Relaxed crystal structures

Tl2PtI4 (P4/mmm), relaxed in r2SCAN:
{"group": "P4/mmm", "cell": {"a": 7.98, "c": 4.564}, "sites": [["Tl", "2e", 0, 0.5, 0.5], ["Pt", "1a", 0, 0, 0], ["I", "4j", 0.2325, 0.2325, 0]]}

Tl2PdCl4 (P4/mmm), relaxed in r2SCAN:
{"group": "P4/mmm", "cell": {"a": 7.181, "c": 4.198}, "sites": [["Tl", "2e", 0, 0.5, 0.5], ["Pd", "1a", 0, 0, 0], ["Cl", "4j", 0.2282, 0.2282, 0]]}

Zn4TlP3 (P4/mmm), relaxed in r2SCAN:
{"group": "P4/mmm", "cell": {"a": 4.006, "c": 9.912}, "sites": [["Tl", "1a", 0, 0, 0], ["Zn", "4i", 0, 0.5, 0.3398], ["P", "1b", 0, 0, 0.5], ["P", "2h", 0.5, 0.5, 0.2079]]}

Mg4TlBi3 (P4/mmm), relaxed in r2SCAN:
{"group": "P4/mmm", "cell": {"a": 4.747, "c": 11.07}, "sites": [["Tl", "1a", 0, 0, 0], ["Mg", "4i", 0, 0.5, 0.3291], ["Bi", "1b", 0, 0, 0.5], ["Bi", "2h", 0.5, 0.5, 0.1777]]}

Mg4TlAs3 (P4/mmm), relaxed in r2SCAN:
{"group": "P4/mmm", "cell": {"a": 4.436, "c": 10.112}, "sites": [["Tl", "1a", 0, 0, 0], ["Mg", "4i", 0, 0.5, 0.3332], ["As", "1b", 0, 0, 0.5], ["As", "2h", 0.5, 0.5, 0.1988]]}

Mg4TlSb3 (P4/mmm), relaxed in r2SCAN:
{"group": "P4/mmm", "cell": {"a": 4.678, "c": 10.888}, "sites": [["Tl", "1a", 0, 0, 0], ["Mg", "4i", 0, 0.5, 0.3314], ["Sb", "1b", 0, 0, 0.5], ["Sb", "2h", 0.5, 0.5, 0.1872]]}

Mg4TlSb2As (P4/mmm), relaxed in r2SCAN:
{"group": "P4/mmm", "cell": {"a": 4.581, "c": 10.615}, "sites": [["Tl", "1a", 0, 0, 0], ["Mg", "4i", 0, 0.5, 0.342], ["As", "1b", 0, 0, 0.5], ["Sb", "2h", 0.5, 0.5, 0.1913]]}

Mg4TlSbAs2 (P4/mmm), relaxed in r2SCAN:
{"group": "P4/mmm", "cell": {"a": 4.523, "c": 10.414}, "sites": [["Tl", "1a", 0, 0, 0], ["Mg", "4i", 0, 0.5, 0.3214], ["Sb", "1b", 0, 0, 0.5], ["As", "2h", 0.5, 0.5, 0.1933]]}

Tl2PdF4 (P4/mmm), relaxed in r2SCAN:
{"group": "P4/mmm", "cell": {"a": 6.261, "c": 3.675}, "sites": [["Tl", "2e", 0, 0.5, 0.5], ["Pd", "1a", 0, 0, 0], ["F", "4j", 0.2228, 0.2228, 0]]}

TlAlF4 (P4/mmm), relaxed in r2SCAN:
{"group": "P4/mmm", "cell": {"a": 3.645, "c": 6.317}, "sites": [["Tl", "1d", 0.5, 0.5, 0.5], ["Al", "1a", 0, 0, 0], ["F", "2f", 0, 0.5, 0], ["F", "2g", 0, 0, 0.2805]]}

Tl2PtCl4 (P4/mmm), relaxed in r2SCAN:
{"group": "P4/mmm", "cell": {"a": 7.121, "c": 4.256}, "sites": [["Tl", "2e", 0, 0.5, 0.5], ["Pt", "1a", 0, 0, 0], ["Cl", "4j", 0.2296, 0.2296, 0]]}

Tl2PtBr4 (P4/mmm), relaxed in r2SCAN:
{"group": "P4/mmm", "cell": {"a": 7.455, "c": 4.381}, "sites": [["Tl", "2e", 0, 0.5, 0.5], ["Pt", "1a", 0, 0, 0], ["Br", "4j", 0.2323, 0.2323, 0]]}
